Relaxed structures from a DFT study of an O vacancy in a stack of monoclinic HfO2(010) between Mo(110) electrodes with 5.6 more O per nm²

They can include metastable forms and reference structures, such as a clean host or a free molecule. Learned potentials proposed many of the starting structures, and made any amorphous part.

A periodic cell (Hf56Mo75O123), relaxed in r2SCAN:
254
Lattice="10.59 0 0 -1.6816 10.0883 0 -0.1836 -0.7258 30.254" pbc="T T T"
Mo 7.851 5.639 0.015
Mo 7.549 0.49 0.112
Mo 4.961 2.482 0.055
Mo 7.623 3.083 0.094
Mo -0.22 3.824 0.127
Mo -0.077 6.452 0.085
Mo 8.102 8.345 0.074
Mo 0.182 9.11 0.122
Mo 3.734 3.434 2.145
Mo 3.978 6.121 2.133
Mo 4.209 8.787 2.128
Mo 0.755 0.041 2.168
Mo 3.465 0.72 2.176
Mo 6.159 1.385 2.155
Mo 8.944 2.089 2.248
Mo 1.006 2.714 2.182
Mo 6.431 4.103 2.25
Mo 1.277 5.447 2.226
Mo 6.644 6.782 2.221
Mo -1.198 7.418 2.231
Mo 1.512 8.099 2.215
Mo 6.97 9.492 2.163
Mo 9.115 4.772 2.254
Mo 7.392 0.406 4.399
Mo 10.097 1.072 4.412
Mo 2.235 1.745 4.39
Mo 4.932 2.413 4.385
Mo 7.642 3.096 4.4
Mo -0.215 3.766 4.438
Mo 2.503 4.452 4.397
Mo 5.176 5.103 4.414
Mo 7.914 5.781 4.441
Mo 0.036 6.444 4.446
Mo 2.759 7.137 4.414
Mo 5.462 7.795 4.405
Mo 8.177 8.47 4.441
Mo 0.291 9.133 4.429
Mo 3.015 9.81 4.382
Mo 3.478 0.745 6.613
Mo 6.178 1.398 6.558
Mo 8.894 2.066 6.62
Mo 1.049 2.769 6.557
Mo 3.709 3.441 6.649
Mo 6.396 4.096 6.573
Mo 9.156 4.766 6.637
Mo 6.653 6.773 6.644
Mo 1.513 8.141 6.642
Mo 4.23 8.821 6.625
Mo 6.942 9.458 6.634
Mo 0.756 0.035 6.661
Mo 1.264 5.462 6.678
Mo 3.959 6.129 6.683
Mo -1.212 7.425 6.698
Mo 10.187 1.283 8.672
Mo 5.026 2.401 8.745
Mo 7.855 5.63 8.744
Mo 3.044 9.834 8.692
Mo 2.245 1.729 8.786
Mo 7.553 2.943 8.758
Mo 2.444 4.301 8.837
Mo 5.468 7.808 8.836
Mo 0.239 9.195 8.753
Mo 7.374 0.411 8.866
Mo -0.194 3.899 8.867
Mo 5.269 4.985 8.92
Mo 0.076 6.53 8.942
Mo 2.708 7.233 8.886
Mo 7.994 8.442 8.912
O 9.352 0.079 10.008
O 3.547 5.487 10.074
O 9.422 5.403 10.206
O -0.964 8.108 10.269
O -0.182 2.502 10.54
O 4.054 7.943 10.532
O 2.5 2.923 10.571
O 6.536 5.318 10.608
O 6.807 7.873 10.587
O 2.057 0.263 10.657
O 7.867 2.992 10.729
O 1.35 7.118 10.652
O 7.045 0.397 10.965
Hf 3.648 1.387 11.426
Hf 8.084 6.464 11.518
Hf 8.847 1.404 11.55
Hf 2.912 6.472 11.742
Hf 6.365 3.669 11.891
Hf 0.278 8.663 11.902
Hf 1.005 3.428 11.964
Hf 5.481 8.744 11.97
O 2.082 9.677 12.444
O 2.622 4.702 12.624
O 8.889 -0.304 12.71
O 7.958 4.813 12.721
O 4.908 2.342 12.832
O -1.167 7.354 12.902
O -0.395 2.246 13.056
O 2.27 2.201 13.067
O 7.552 2.311 13.142
O 6.772 7.31 13.114
O 4.134 7.384 13.085
O 1.495 7.351 13.178
O 0.075 4.749 13.3
O 5.333 4.805 13.328
O -0.633 9.755 13.414
O 6.294 -0.306 13.548
Hf 3.699 3.684 14.066
Hf 8.976 3.697 14.097
Hf 8.181 8.707 14.091
Hf 2.871 8.768 14.159
Hf 0.165 6.431 14.532
Hf 0.991 1.373 14.575
Hf 6.301 1.431 14.566
Hf 5.479 6.462 14.556
O 9.863 0.341 15.233
O 4.474 0.442 15.152
O 3.709 5.411 15.19
O 9.032 5.407 15.222
O 2.42 2.805 15.569
O 5.068 2.842 15.622
O 7.73 2.82 15.621
O -1.031 7.831 15.641
O 1.604 7.867 15.641
O 6.901 7.862 15.611
O -0.222 2.808 15.668
O 4.243 7.855 15.684
O 1.083 5.4 16.008
O 6.377 5.402 16.029
O 1.89 0.371 16.087
O 7.174 0.398 16.082
Hf 3.632 1.443 16.715
Hf 8.951 1.425 16.709
Hf 2.821 6.462 16.701
Hf 8.115 6.468 16.706
Hf 1.062 3.674 17.134
Hf 6.366 3.675 17.14
Hf 0.236 8.705 17.144
Hf 5.53 8.724 17.151
O 3.67 -0.316 17.791
O 8.951 -0.315 17.807
O 2.811 4.72 17.791
O 8.1 4.729 17.803
O -0.358 2.288 18.186
O 4.937 2.295 18.166
O -1.197 7.339 18.174
O 4.097 7.334 18.19
O 2.284 2.294 18.261
O 7.584 2.291 18.269
O 1.453 7.325 18.274
O 6.746 7.33 18.263
O 0.163 4.731 18.63
O 5.458 4.731 18.642
O 1.023 -0.328 18.665
O 6.31 -0.328 18.665
Hf 3.717 3.692 19.302
Hf 9.009 3.685 19.298
Hf 2.873 8.724 19.3
Hf 8.173 8.727 19.302
Hf 1.005 1.414 19.739
Hf 6.306 1.418 19.741
Hf 0.167 6.46 19.745
Hf 5.454 6.472 19.736
O 4.551 0.374 20.398
O 9.851 0.376 20.397
O 3.706 5.425 20.393
O 9.005 5.428 20.386
O 2.437 2.806 20.782
O 5.08 2.812 20.847
O 7.728 2.816 20.772
O 1.591 7.864 20.783
O 6.881 7.869 20.775
O -0.214 2.815 20.852
O -1.055 7.854 20.861
O 4.234 7.852 20.88
O 7.205 0.378 21.244
O 1.072 5.414 21.236
O 6.357 5.427 21.23
O 1.906 0.379 21.256
Hf 3.651 1.417 21.896
Hf 8.95 1.434 21.896
Hf 2.806 6.477 21.911
Hf 8.097 6.481 21.889
Hf 1.075 3.66 22.33
Hf 6.361 3.687 22.316
Hf 0.233 8.72 22.337
Hf 5.512 8.726 22.345
O 3.649 -0.306 23.03
O 8.944 -0.3 23.012
O 2.814 4.728 22.988
O 8.103 4.738 22.961
O -0.346 2.275 23.371
O 4.931 2.288 23.361
O 7.582 2.295 23.415
O 1.44 7.332 23.427
O 4.075 7.347 23.422
O 6.729 7.336 23.433
O -1.207 7.351 23.378
O 2.293 2.286 23.475
O 6.27 -0.305 23.822
O 0.167 4.729 23.803
O 5.453 4.727 23.823
O 1.037 -0.314 23.859
Hf 3.706 3.679 24.478
Hf 9.008 3.697 24.453
Hf 2.876 8.762 24.53
Hf 8.19 8.752 24.473
Hf 6.277 1.448 24.908
Hf 0.17 6.44 24.907
Hf 5.461 6.451 24.935
Hf 1.037 1.397 24.99
O 3.735 5.364 25.629
O 9.013 5.427 25.57
O 9.955 0.321 25.687
O 4.61 0.364 25.726
O 7.686 2.873 25.888
O 1.602 7.804 25.918
O 6.935 7.871 25.912
O -0.262 2.812 25.982
O 5.082 2.824 26.008
O 2.384 2.876 25.993
O -1.017 7.855 26.085
O 4.256 7.776 26.181
O 7.296 0.338 26.266
O 1.037 5.407 26.429
O 6.404 5.475 26.415
O 2.089 0.364 26.479
Hf 8.881 1.517 27.039
Hf 2.786 6.367 27.124
Hf 8.162 6.506 27.127
Hf 3.684 1.668 27.153
Hf 0.302 8.652 27.439
Hf 5.684 8.758 27.38
Hf 6.419 3.741 27.516
Hf 0.876 3.614 27.582
O 8.077 4.836 28.234
O 7.392 2.188 28.324
O 8.703 -0.092 28.391
O 1.973 7.799 28.446
O -0.462 2.243 28.489
O 2.167 2.347 28.517
O 4.724 3.057 28.503
O 2.132 4.948 28.543
O 6.8 7.38 28.489
O -0.886 7.206 28.647
O 3.934 0.476 28.841
O 4.209 6.062 28.834
O 1.094 -0.275 28.934
O 4.492 8.789 29.037
Mo 9.912 0.376 30.084
Mo 2.115 1.006 30.21
Mo 2.17 3.662 30.239
Mo 5.003 4.457 30.176
Mo 2.477 6.343 30.175
Mo 5.379 7.068 30.183
Mo 2.654 8.994 30.193

A periodic cell (Hf56Mo75O123), relaxed in r2SCAN:
254
Lattice="10.59 0 0 -1.6816 10.0883 0 -0.1836 -0.7258 30.254" pbc="T T T"
Mo 4.955 2.475 0.05
Mo 7.843 5.635 0.015
Mo 7.538 0.487 0.109
Mo 7.616 3.077 0.087
Mo -0.229 3.822 0.12
Mo -0.089 6.452 0.082
Mo 8.099 8.346 0.071
Mo 0.18 9.104 0.116
Mo 6.146 1.38 2.146
Mo 3.722 3.427 2.143
Mo 3.965 6.118 2.122
Mo 4.195 8.779 2.131
Mo 0.743 0.037 2.168
Mo 3.451 0.715 2.171
Mo 8.931 2.085 2.247
Mo 0.993 2.706 2.169
Mo 6.416 4.1 2.244
Mo 1.268 5.438 2.222
Mo 6.636 6.777 2.211
Mo -1.205 7.41 2.227
Mo 1.497 8.095 2.213
Mo 6.962 9.489 2.154
Mo 9.108 4.766 2.252
Mo 7.383 0.397 4.396
Mo 10.094 1.064 4.405
Mo 2.218 1.728 4.396
Mo 4.917 2.402 4.378
Mo 7.629 3.082 4.386
Mo -0.225 3.758 4.439
Mo 2.489 4.438 4.378
Mo 5.169 5.099 4.405
Mo 7.906 5.774 4.427
Mo 0.032 6.441 4.449
Mo 2.743 7.117 4.41
Mo 5.45 7.785 4.389
Mo 8.167 8.463 4.438
Mo 0.281 9.12 4.43
Mo 2.997 9.802 4.378
Mo 6.15 1.379 6.543
Mo 6.393 4.104 6.537
Mo 3.437 0.724 6.619
Mo 8.883 2.052 6.622
Mo 1.026 2.763 6.579
Mo 3.688 3.427 6.631
Mo 9.141 4.749 6.612
Mo 4.193 8.8 6.608
Mo 6.92 9.454 6.624
Mo 0.731 0.024 6.671
Mo 1.245 5.462 6.679
Mo 3.944 6.108 6.664
Mo 6.653 6.779 6.652
Mo -1.246 7.4 6.69
Mo 1.51 8.162 6.654
Mo 4.989 2.458 8.64
Mo 10.132 1.222 8.684
Mo 7.576 2.994 8.676
Mo 7.853 5.621 8.744
Mo 0.159 9.114 8.743
Mo 7.245 0.354 8.777
Mo 2.261 1.661 8.824
Mo 0.095 6.463 8.819
Mo 2.776 7.177 8.843
Mo 5.461 7.793 8.828
Mo 3.1 9.85 8.778
Mo -0.136 3.81 8.892
Mo 2.399 4.19 8.904
Mo 5.259 4.975 8.91
Mo 8.009 8.498 8.967
O 8.99 0.222 10.04
O 3.507 5.415 10.058
O 9.432 5.445 10.163
O 4.097 7.715 10.529
O 2.32 0.14 10.552
O -0.122 2.489 10.603
O 2.664 2.78 10.611
O 6.602 5.336 10.598
O 1.307 7.182 10.598
O 6.73 7.916 10.562
O -1.208 8.235 10.57
O 7.716 2.687 10.685
O 5.885 0.22 10.807
Hf 4.005 1.226 11.352
Hf 8.123 6.588 11.487
Hf 8.987 1.505 11.678
Hf 2.861 6.475 11.709
Hf 6.462 3.748 11.907
Hf 0.271 8.667 11.943
Hf 5.317 8.784 11.882
Hf 1.171 3.403 11.979
O 8.768 -0.266 12.628
O 2.717 4.697 12.607
O 2.044 9.684 12.57
O 8.078 4.816 12.652
O 5.008 2.369 12.813
O -1.161 7.344 13.005
O 2.348 2.21 13.15
O -0.304 2.281 13.097
O 6.769 7.343 13.081
O 4.125 7.415 13.052
O 7.648 2.341 13.164
O 1.499 7.337 13.175
O 0.172 4.745 13.343
O 0.975 -0.277 13.36
O 5.406 4.811 13.359
O 6.298 -0.272 13.523
Hf 3.755 3.671 14.072
Hf 9.05 3.746 14.119
Hf 8.143 8.749 14.058
Hf 2.886 8.772 14.195
Hf 0.179 6.454 14.546
Hf 5.499 6.491 14.539
Hf 1.038 1.393 14.597
Hf 6.345 1.455 14.573
O 9.856 0.374 15.206
O 4.537 0.45 15.193
O 3.722 5.431 15.171
O 9.05 5.428 15.235
O 2.466 2.825 15.614
O 7.767 2.847 15.63
O 5.112 2.858 15.616
O 1.612 7.874 15.646
O 6.908 7.889 15.593
O -0.18 2.819 15.683
O -1.039 7.871 15.655
O 4.262 7.869 15.684
O 1.094 5.42 16.044
O 6.391 5.437 16.03
O 1.925 0.367 16.079
O 7.202 0.414 16.079
Hf 8.975 1.444 16.713
Hf 3.664 1.452 16.731
Hf 2.841 6.461 16.703
Hf 8.126 6.505 16.707
Hf 1.093 3.689 17.149
Hf 6.396 3.706 17.139
Hf 0.246 8.71 17.156
Hf 5.545 8.742 17.153
O 3.678 -0.305 17.806
O 8.97 -0.301 17.804
O 2.843 4.732 17.799
O 8.123 4.755 17.802
O -0.338 2.301 18.193
O 4.963 2.314 18.165
O -1.182 7.349 18.185
O 4.113 7.348 18.191
O 2.309 2.302 18.279
O 7.605 2.31 18.27
O 1.469 7.335 18.279
O 6.76 7.35 18.259
O 0.187 4.739 18.649
O 5.481 4.746 18.647
O 1.033 -0.311 18.664
O 6.323 -0.311 18.66
Hf 3.739 3.701 19.312
Hf 9.026 3.701 19.3
Hf 2.887 8.733 19.304
Hf 8.187 8.743 19.307
Hf 1.02 1.429 19.745
Hf 6.324 1.433 19.74
Hf 5.468 6.486 19.737
Hf 0.182 6.472 19.75
O 4.569 0.387 20.4
O 9.865 0.388 20.401
O 3.722 5.438 20.396
O 9.017 5.441 20.39
O 2.452 2.819 20.791
O 5.096 2.823 20.846
O 7.742 2.829 20.773
O 1.604 7.876 20.787
O 6.893 7.88 20.773
O -0.202 2.827 20.856
O -1.044 7.868 20.864
O 4.247 7.864 20.881
O 7.218 0.388 21.241
O 1.084 5.426 21.243
O 6.367 5.44 21.233
O 1.92 0.388 21.257
Hf 3.664 1.424 21.898
Hf 8.96 1.445 21.897
Hf 2.817 6.486 21.914
Hf 8.107 6.492 21.89
Hf 1.086 3.671 22.333
Hf 6.372 3.699 22.317
Hf 0.243 8.729 22.339
Hf 5.521 8.738 22.346
O 3.656 -0.297 23.033
O 8.952 -0.29 23.013
O 2.823 4.738 22.992
O 8.112 4.749 22.962
O -0.336 2.282 23.371
O 4.94 2.298 23.36
O 7.59 2.304 23.415
O 1.448 7.341 23.428
O 6.736 7.346 23.433
O -1.199 7.359 23.38
O 4.084 7.355 23.423
O 2.302 2.294 23.478
O 6.275 -0.296 23.819
O 0.173 4.737 23.803
O 5.46 4.735 23.824
O 1.042 -0.306 23.857
Hf 3.714 3.686 24.481
Hf 9.015 3.704 24.453
Hf 2.883 8.768 24.532
Hf 8.195 8.759 24.473
Hf 6.282 1.455 24.906
Hf 0.175 6.448 24.905
Hf 5.466 6.458 24.934
Hf 1.043 1.404 24.987
O 3.741 5.371 25.63
O 9.018 5.433 25.571
O 9.96 0.326 25.686
O 4.615 0.37 25.724
O 7.69 2.879 25.887
O 1.605 7.811 25.918
O 6.938 7.876 25.912
O -0.259 2.817 25.975
O 5.086 2.829 26.006
O 2.387 2.882 25.995
O -1.014 7.861 26.083
O 4.259 7.783 26.178
O 7.3 0.342 26.262
O 1.042 5.412 26.425
O 6.407 5.48 26.415
O 2.091 0.369 26.477
Hf 8.884 1.522 27.034
Hf 2.788 6.371 27.124
Hf 8.166 6.509 27.126
Hf 3.688 1.668 27.154
Hf 0.303 8.658 27.436
Hf 5.687 8.764 27.378
Hf 6.421 3.744 27.514
Hf 0.884 3.615 27.572
O 8.077 4.839 28.235
O 7.391 2.188 28.319
O 8.703 -0.088 28.389
O 1.967 7.799 28.445
O -0.462 2.257 28.478
O 2.168 2.343 28.517
O 4.724 3.057 28.498
O 2.133 4.947 28.538
O 6.8 7.383 28.488
O -0.885 7.205 28.64
O 3.938 0.469 28.832
O 4.206 6.061 28.83
O 1.085 -0.275 28.934
O 4.489 8.785 29.031
Mo 9.907 0.366 30.085
Mo 2.096 1.01 30.216
Mo 2.162 3.662 30.235
Mo 4.997 4.451 30.17
Mo 2.475 6.337 30.175
Mo 5.378 7.064 30.178
Mo 2.65 8.99 30.19
